Relaxed structures from a DFT study of N on As's site at the As core of the Lomer edge dislocation in GaAs (F-43m)

They can include metastable forms and reference structures, such as a clean host or a free molecule. Learned potentials proposed many of the starting structures, and made any amorphous part.

The defect in the perfect supercell (As287Ga288N, charge -2), relaxed in r2SCAN:
576
Lattice="20.8284 -19.6372 0 20.8284 19.6372 0 0 0 16.0337" pbc="T T T"
As 20.822 -17.189 -0.001
Ga 23.135 -16.367 0.001
As 16.198 -13.917 0
As 23.143 -13.912 0
Ga 18.51 -13.096 -0.001
Ga 25.457 -13.089 -0.001
As 11.572 -10.639 0.001
As 18.513 -10.639 0
As 25.463 -10.635 0
Ga 13.886 -9.82 0.001
Ga 20.828 -9.819 -0.001
As 13.886 -7.363 0
As 20.83 -7.364 0
As 27.783 -7.36 -0.001
Ga 9.255 -6.546 0.001
Ga 16.201 -6.544 0.001
Ga 23.147 -6.546 0
As 9.255 -4.09 0.001
As 16.202 -4.089 0.001
As 23.15 -4.091 -0.001
Ga 4.616 -3.274 0
Ga 11.569 -3.27 0.001
Ga 18.519 -3.271 0.002
Ga 25.471 -3.279 -0.001
As 4.621 -0.818 -0.001
As 11.57 -0.815 0.001
As 18.518 -0.816 0.002
As 25.467 -0.822 -0.001
Ga 6.936 0.003 0.001
Ga 13.885 0.006 0.001
Ga 20.835 0 0.002
Ga 41.638 -0.009 0
As 27.778 2.446 -0.001
As 34.713 2.442 -0.001
As 6.94 2.458 -0.001
As 13.885 2.462 0.001
As 20.832 2.455 0.001
Ga 9.254 3.283 0.001
Ga 16.199 3.284 0
Ga 23.149 3.27 0.001
Ga 30.096 3.261 0
As 16.196 5.739 -0.001
As 23.146 5.725 0.002
As 30.089 5.72 0
Ga 25.462 6.541 0.002
Ga 32.401 6.541 0
Ga 11.571 6.566 0
Ga 18.512 6.552 0
As 18.51 9.005 -0.001
As 25.459 8.997 0.002
Ga 20.824 9.82 0.001
Ga 27.773 9.815 0.002
As 20.821 12.274 -0.001
As 27.77 12.271 0.001
Ga 16.178 13.106 0.007
Ga 23.134 13.091 0
As 23.129 15.545 -0.001
As 33.547 -4.086 1.906
Ga 19.664 -16.37 2.003
As 19.669 -13.914 2.003
As 26.615 -13.908 2.004
Ga 15.042 -13.096 2.004
Ga 21.982 -13.093 2.003
As 15.043 -10.639 2.004
As 21.986 -10.637 2.004
As 28.932 -10.632 2.003
Ga 10.414 -9.821 2.006
Ga 17.357 -9.819 2.005
Ga 24.302 -9.817 2.002
Ga 31.247 -9.803 2.002
As 10.414 -7.365 2.005
As 17.359 -7.363 2.005
As 24.306 -7.363 2.003
As 31.253 -7.354 1.994
Ga 12.728 -6.545 2.005
Ga 19.675 -6.544 2.006
Ga 26.624 -6.543 2
Ga 33.575 -6.53 1.989
As 5.778 -4.09 2.003
As 12.727 -4.089 2.005
As 19.678 -4.089 2.006
As 26.654 -4.092 1.988
Ga 8.093 -3.272 2.005
Ga 15.042 -3.27 2.005
Ga 21.996 -3.274 2.006
Ga 28.994 -3.285 1.963
Ga 35.861 -3.297 1.989
As 1.148 -0.822 2.002
As 8.096 -0.816 2.004
As 15.043 -0.814 2.005
As 21.994 -0.819 2.006
As 28.946 -0.832 1.994
As 35.863 -0.833 1.993
Ga 31.276 -0.06 1.964
Ga 3.462 -0.003 2.005
Ga 10.41 0.006 2.005
Ga 17.358 0.005 2.005
Ga 24.312 -0.005 2.005
Ga 38.17 -0.011 2.001
As 31.256 2.416 1.988
As 38.18 2.447 2.002
As 3.469 2.453 2.004
As 10.413 2.46 2.003
As 17.355 2.46 2.004
As 24.307 2.451 2.005
Ga 5.782 3.275 2.005
Ga 12.727 3.284 2.005
Ga 19.672 3.275 2.005
Ga 26.624 3.264 2.005
Ga 33.557 3.262 2
As 12.729 5.738 2.002
As 19.67 5.729 2.004
As 26.619 5.721 2.006
As 33.558 5.72 2.003
Ga 21.986 6.545 2.005
Ga 28.935 6.537 2.006
Ga 8.101 6.553 2.004
Ga 15.039 6.573 2.001
As 15.032 9.031 1.986
As 21.983 9 2.004
As 28.93 8.994 2.006
Ga 17.351 9.826 2.005
Ga 24.298 9.817 2.005
As 17.352 12.277 2.001
As 24.296 12.272 2.004
Ga 19.662 13.094 2.005
Ga 26.609 13.091 2.005
As 19.64 15.545 1.987
Ga 21.959 16.359 2.002
As 20.824 -17.185 4.008
Ga 23.137 -16.366 4.008
As 16.2 -13.914 4.008
As 23.141 -13.91 4.008
Ga 18.513 -13.094 4.009
Ga 25.456 -13.09 4.008
As 11.572 -10.642 4.009
As 18.515 -10.638 4.009
As 25.458 -10.636 4.008
Ga 13.885 -9.821 4.008
Ga 20.83 -9.818 4.009
Ga 27.774 -9.815 4.007
As 13.885 -7.364 4.009
As 20.834 -7.363 4.009
As 27.778 -7.363 4.006
Ga 9.254 -6.545 4.009
Ga 16.199 -6.544 4.009
Ga 23.151 -6.545 4.008
Ga 30.098 -6.547 4
As 9.253 -4.09 4.009
As 16.2 -4.089 4.009
As 23.162 -4.091 4.006
As 30.102 -4.094 3.999
As 37.019 -4.092 4.005
Ga 4.619 -3.275 4.01
Ga 11.568 -3.27 4.01
Ga 18.517 -3.27 4.009
Ga 25.488 -3.281 3.997
Ga 32.422 -3.289 3.96
As 4.624 -0.819 4.009
As 11.57 -0.815 4.008
As 18.516 -0.815 4.009
As 25.472 -0.825 4.008
As 32.408 -0.834 3.999
As 39.335 -0.823 4.007
Ga 6.938 0.001 4.01
Ga 13.885 0.006 4.01
Ga 20.833 0 4.009
Ga 27.792 -0.014 4.002
Ga 34.719 -0.013 4
Ga 41.647 -0.005 4.008
As 27.783 2.443 4.007
As 34.715 2.446 4.006
As 6.942 2.456 4.009
As 13.886 2.461 4.008
As 20.83 2.455 4.008
Ga 30.103 3.246 3.998
Ga 9.256 3.278 4.009
Ga 16.2 3.284 4.01
Ga 23.147 3.27 4.009
Ga 37.026 3.266 4.008
As 9.258 5.731 4.009
As 16.197 5.739 4.004
As 23.144 5.725 4.009
As 30.091 5.709 4.007
Ga 25.46 6.541 4.01
Ga 32.401 6.538 4.007
Ga 11.572 6.555 4.008
Ga 18.514 6.55 4.01
As 11.573 9.007 4.008
As 18.513 9.003 4.008
As 25.457 8.997 4.009
Ga 13.888 9.83 4.005
Ga 20.827 9.819 4.011
Ga 27.771 9.816 4.01
As 13.882 12.28 4.005
As 20.826 12.273 4.008
As 27.769 12.272 4.008
Ga 16.197 13.093 4.007
Ga 23.138 13.09 4.01
As 23.133 15.545 4.006
Ga 18.503 16.357 4.005
Ga 19.667 -16.368 6.014
As 19.671 -13.912 6.013
As 26.613 -13.909 6.013
Ga 15.041 -13.096 6.013
Ga 21.985 -13.092 6.014
As 15.041 -10.639 6.013
As 21.988 -10.637 6.013
As 28.93 -10.634 6.013
Ga 10.413 -9.821 6.013
Ga 17.355 -9.82 6.013
Ga 24.303 -9.817 6.014
As 10.413 -7.365 6.012
As 17.357 -7.364 6.013
As 24.307 -7.363 6.013
As 31.246 -7.361 6.013
Ga 12.727 -6.544 6.014
Ga 19.673 -6.545 6.012
Ga 26.626 -6.546 6.014
Ga 33.563 -6.539 6.014
As 5.78 -4.093 6.015
As 12.728 -4.088 6.013
As 19.677 -4.09 6.011
As 26.632 -4.093 6.014
As 33.553 -4.089 6.015
Ga 8.094 -3.273 6.015
Ga 15.043 -3.269 6.014
Ga 21.998 -3.276 6.011
Ga 28.953 -3.282 6.014
Ga 35.866 -3.282 6.015
As 1.15 -0.821 6.013
As 8.097 -0.817 6.014
As 15.044 -0.814 6.013
As 21.993 -0.82 6.012
As 28.941 -0.827 6.014
As 35.869 -0.824 6.013
Ga 3.463 -0.002 6.013
Ga 10.412 0.004 6.014
Ga 17.36 0.006 6.015
Ga 24.312 -0.007 6.013
Ga 31.259 -0.02 6.014
Ga 38.18 -0.007 6.014
As 24.306 2.449 6.012
As 31.249 2.438 6.014
As 3.467 2.454 6.013
As 10.414 2.458 6.014
As 17.358 2.462 6.015
As 38.184 2.45 6.013
Ga 5.782 3.274 6.013
Ga 12.728 3.28 6.014
Ga 19.674 3.275 6.015
Ga 26.624 3.262 6.013
Ga 33.56 3.261 6.013
As 12.728 5.734 6.014
As 19.673 5.729 6.014
As 26.619 5.719 6.012
As 33.557 5.72 6.013
Ga 21.988 6.545 6.015
Ga 28.935 6.533 6.013
Ga 8.1 6.55 6.013
Ga 15.044 6.555 6.013
As 15.039 9.007 6.013
As 21.987 8.999 6.015
As 28.93 8.993 6.011
Ga 10.418 9.825 6.014
Ga 17.355 9.821 6.013
Ga 24.3 9.817 6.015
As 17.354 12.274 6.013
As 24.299 12.272 6.014
Ga 19.667 13.092 6.013
Ga 26.612 13.09 6.014
As 19.662 15.546 6.013
Ga 21.975 16.36 6.013
As 20.825 -17.185 8.018
Ga 23.139 -16.366 8.019
As 16.198 -13.914 8.017
As 23.142 -13.911 8.018
Ga 18.511 -13.094 8.017
Ga 25.457 -13.09 8.019
As 11.572 -10.64 8.017
As 18.513 -10.638 8.017
As 25.46 -10.636 8.018
Ga 13.885 -9.819 8.018
Ga 20.827 -9.819 8.017
Ga 27.775 -9.815 8.02
As 13.886 -7.363 8.017
As 20.83 -7.364 8.016
As 27.779 -7.363 8.02
Ga 9.256 -6.546 8.018
Ga 16.201 -6.544 8.018
Ga 23.147 -6.545 8.018
Ga 30.098 -6.546 8.026
As 9.256 -4.091 8.019
As 16.203 -4.089 8.017
As 23.157 -4.091 8.018
As 30.102 -4.094 8.028
As 37.021 -4.092 8.022
Ga 4.615 -3.275 8.019
Ga 11.57 -3.27 8.018
Ga 18.52 -3.271 8.017
Ga 25.481 -3.28 8.028
As 4.621 -0.819 8.018
As 11.571 -0.815 8.018
As 18.519 -0.816 8.018
As 25.469 -0.824 8.019
As 32.406 -0.834 8.028
As 39.336 -0.822 8.02
Ga 6.936 0.001 8.018
Ga 13.886 0.006 8.018
Ga 20.836 -0.001 8.017
Ga 27.789 -0.013 8.025
Ga 34.717 -0.013 8.025
As 27.78 2.444 8.018
As 34.714 2.446 8.019
As 6.94 2.456 8.018
As 13.885 2.461 8.019
As 20.834 2.454 8.017
Ga 9.254 3.278 8.018
Ga 16.199 3.285 8.019
Ga 23.15 3.269 8.018
Ga 30.1 3.25 8.029
Ga 37.025 3.267 8.018
As 9.257 5.732 8.018
As 16.195 5.741 8.023
As 23.148 5.724 8.018
As 30.091 5.713 8.019
Ga 25.463 6.54 8.018
Ga 32.401 6.54 8.018
Ga 11.571 6.556 8.019
Ga 18.512 6.551 8.017
As 11.572 9.008 8.02
As 18.51 9.004 8.02
As 25.46 8.996 8.018
Ga 13.888 9.829 8.023
Ga 20.824 9.82 8.018
Ga 27.775 9.814 8.017
As 13.883 12.28 8.022
As 20.822 12.274 8.02
As 27.771 12.27 8.018
Ga 16.197 13.093 8.019
Ga 23.136 13.091 8.018
As 23.127 15.546 8.024
Ga 18.505 16.358 8.024
Ga 20.82 19.633 8.019
Ga 32.421 -3.289 8.069
Ga 19.663 -16.37 10.023
As 19.668 -13.914 10.021
As 26.614 -13.908 10.023
Ga 15.042 -13.095 10.024
Ga 21.981 -13.093 10.022
As 15.044 -10.638 10.021
As 21.984 -10.638 10.021
As 28.932 -10.631 10.024
Ga 10.415 -9.822 10.022
Ga 17.357 -9.819 10.023
Ga 24.3 -9.818 10.023
Ga 31.246 -9.802 10.025
As 10.415 -7.365 10.022
As 17.36 -7.363 10.021
As 24.305 -7.364 10.021
As 31.252 -7.353 10.033
Ga 12.729 -6.545 10.021
Ga 19.675 -6.545 10.022
Ga 26.622 -6.543 10.026
Ga 33.574 -6.528 10.035
As 5.779 -4.091 10.022
As 12.728 -4.089 10.022
As 19.678 -4.09 10.021
As 26.65 -4.092 10.033
Ga 8.094 -3.272 10.022
Ga 15.043 -3.27 10.021
Ga 21.996 -3.275 10.021
Ga 35.858 -3.296 10.035
As 1.147 -0.822 10.026
As 8.096 -0.817 10.022
As 15.043 -0.814 10.022
As 21.994 -0.82 10.022
As 28.945 -0.831 10.03
As 35.862 -0.832 10.032
Ga 3.461 -0.003 10.024
Ga 10.411 0.005 10.022
Ga 17.359 0.005 10.021
Ga 24.312 -0.005 10.024
Ga 38.169 -0.01 10.025
As 31.256 2.418 10.034
As 38.179 2.448 10.023
As 3.467 2.453 10.024
As 10.413 2.46 10.023
As 17.356 2.46 10.022
As 24.307 2.45 10.022
Ga 5.782 3.275 10.023
Ga 12.727 3.285 10.024
Ga 19.673 3.275 10.021
Ga 26.624 3.264 10.023
Ga 33.557 3.263 10.026
As 12.728 5.739 10.025
As 19.671 5.729 10.022
As 26.62 5.721 10.022
As 33.558 5.721 10.021
Ga 21.986 6.545 10.021
Ga 28.936 6.537 10.021
Ga 8.101 6.553 10.024
Ga 15.039 6.575 10.03
As 15.029 9.034 10.045
As 21.984 9 10.022
As 28.931 8.994 10.022
Ga 17.35 9.827 10.025
Ga 24.298 9.816 10.021
As 17.35 12.278 10.028
As 24.296 12.271 10.022
Ga 19.66 13.094 10.025
Ga 26.61 13.09 10.021
As 19.636 15.547 10.045
Ga 21.956 16.359 10.031
As 33.547 -4.085 10.119
Ga 28.99 -3.285 10.063
Ga 31.274 -0.056 10.064
As 20.817 -17.19 12.028
Ga 23.131 -16.368 12.027
As 16.2 -13.915 12.026
As 23.138 -13.912 12.026
Ga 18.512 -13.095 12.028
Ga 25.453 -13.09 12.027
As 11.573 -10.64 12.026
As 18.515 -10.638 12.026
As 25.458 -10.636 12.025
Ga 13.886 -9.82 12.025
Ga 20.83 -9.819 12.027
Ga 27.774 -9.812 12.03
As 13.886 -7.364 12.026
As 20.833 -7.364 12.026
As 27.779 -7.361 12.026
Ga 9.255 -6.545 12.026
Ga 16.201 -6.545 12.025
Ga 23.149 -6.546 12.026
Ga 30.093 -6.531 12.045
As 9.254 -4.09 12.026
As 16.201 -4.089 12.025
As 23.154 -4.092 12.025
Ga 4.619 -3.274 12.028
Ga 11.569 -3.27 12.026
Ga 18.517 -3.271 12.024
Ga 25.474 -3.28 12.026
As 4.624 -0.819 12.027
As 11.57 -0.814 12.026
As 18.516 -0.816 12.025
As 25.469 -0.824 12.027
As 39.32 -0.83 12.031
Ga 6.938 0.003 12.027
Ga 13.885 0.006 12.027
Ga 20.834 0 12.025
Ga 27.789 -0.012 12.033
Ga 34.702 -0.014 12.045
Ga 41.635 -0.01 12.029
As 27.78 2.446 12.027
As 34.714 2.444 12.027
As 6.942 2.458 12.027
As 13.886 2.461 12.026
As 20.831 2.455 12.025
Ga 9.256 3.283 12.027
Ga 16.2 3.283 12.028
Ga 23.147 3.27 12.025
Ga 30.098 3.259 12.026
Ga 37.023 3.264 12.031
As 9.26 5.738 12.029
As 16.198 5.738 12.028
As 23.144 5.726 12.025
As 30.09 5.717 12.026
Ga 25.46 6.541 12.025
Ga 32.402 6.54 12.025
Ga 11.572 6.568 12.029
Ga 18.514 6.552 12.027
As 11.574 9.023 12.032
As 18.512 9.005 12.028
As 25.457 8.997 12.025
Ga 20.826 9.82 12.027
Ga 27.771 9.816 12.025
As 20.823 12.274 12.028
As 27.769 12.272 12.025
Ga 16.175 13.108 12.021
Ga 23.136 13.09 12.027
As 23.133 15.544 12.029
As 30.185 -4.088 12.068
As 36.935 -4.086 12.086
As 32.43 -0.914 12.069
Ga 13.869 9.892 12.054
As 13.849 12.357 12.085
Ga 18.438 16.354 12.055
Ga 32.595 -3.411 12.358
Ga 19.649 -16.381 14.032
As 19.666 -13.92 14.03
As 26.618 -13.902 14.029
Ga 15.043 -13.096 14.03
Ga 21.98 -13.096 14.031
As 15.043 -10.639 14.03
As 21.987 -10.639 14.03
As 28.951 -10.608 14.029
Ga 10.414 -9.82 14.03
Ga 17.357 -9.82 14.03
Ga 24.302 -9.818 14.031
Ga 31.271 -9.749 14.032
As 10.414 -7.364 14.03
As 17.358 -7.364 14.03
As 24.305 -7.364 14.03
As 31.312 -7.283 14.028
Ga 12.728 -6.544 14.03
Ga 19.673 -6.545 14.03
Ga 26.622 -6.545 14.03
Ga 33.555 -6.142 14.036
As 5.781 -4.092 14.031
As 12.728 -4.089 14.03
As 19.674 -4.09 14.029
As 26.63 -4.092 14.03
N 33.559 -4.092 14.036
Ga 35.49 -3.406 14.037
Ga 8.095 -3.272 14.031
Ga 15.044 -3.269 14.031
Ga 21.992 -3.275 14.029
Ga 28.956 -3.297 14.029
As 35.818 -0.911 14.028
As 1.145 -0.823 14.03
As 8.097 -0.816 14.031
As 15.044 -0.814 14.03
As 21.991 -0.819 14.029
As 28.949 -0.833 14.03
Ga 38.13 -0.052 14.033
Ga 3.459 -0.001 14.03
Ga 10.412 0.006 14.03
Ga 17.36 0.005 14.031
Ga 24.309 -0.005 14.03
Ga 31.274 -0.018 14.029
As 31.248 2.441 14.03
As 38.166 2.421 14.03
As 3.466 2.454 14.029
As 10.413 2.461 14.031
As 17.358 2.46 14.031
As 24.304 2.451 14.029
Ga 5.78 3.28 14.03
Ga 12.727 3.284 14.03
Ga 19.674 3.275 14.031
Ga 26.622 3.266 14.03
Ga 33.559 3.264 14.03
As 12.728 5.739 14.031
As 19.673 5.729 14.031
As 26.617 5.722 14.03
As 33.558 5.722 14.03
Ga 21.988 6.545 14.031
Ga 28.933 6.54 14.03
Ga 8.104 6.571 14.031
Ga 15.039 6.567 14.03
As 15.035 9.022 14.031
As 21.986 9 14.031
As 28.929 8.997 14.029
Ga 17.351 9.834 14.03
Ga 24.3 9.816 14.031
As 17.34 12.283 14.03
As 24.298 12.272 14.031
Ga 19.653 13.09 14.03
Ga 26.612 13.09 14.031
As 19.646 15.544 14.031
Ga 21.962 16.359 14.03
Ga 32.596 -3.412 15.713
Ga 27.778 -9.811 16.03
Ga 30.098 -6.531 16.013
As 30.189 -4.087 15.99
As 36.942 -4.088 15.975
As 32.429 -0.918 15.99
As 39.325 -0.829 16.03
Ga 27.788 -0.012 16.026
Ga 34.703 -0.017 16.013
Ga 37.023 3.262 16.029
As 9.258 5.737 16.032
As 11.574 9.021 16.029
Ga 13.87 9.888 16.012
As 13.852 12.354 15.974
Ga 18.444 16.354 16.013
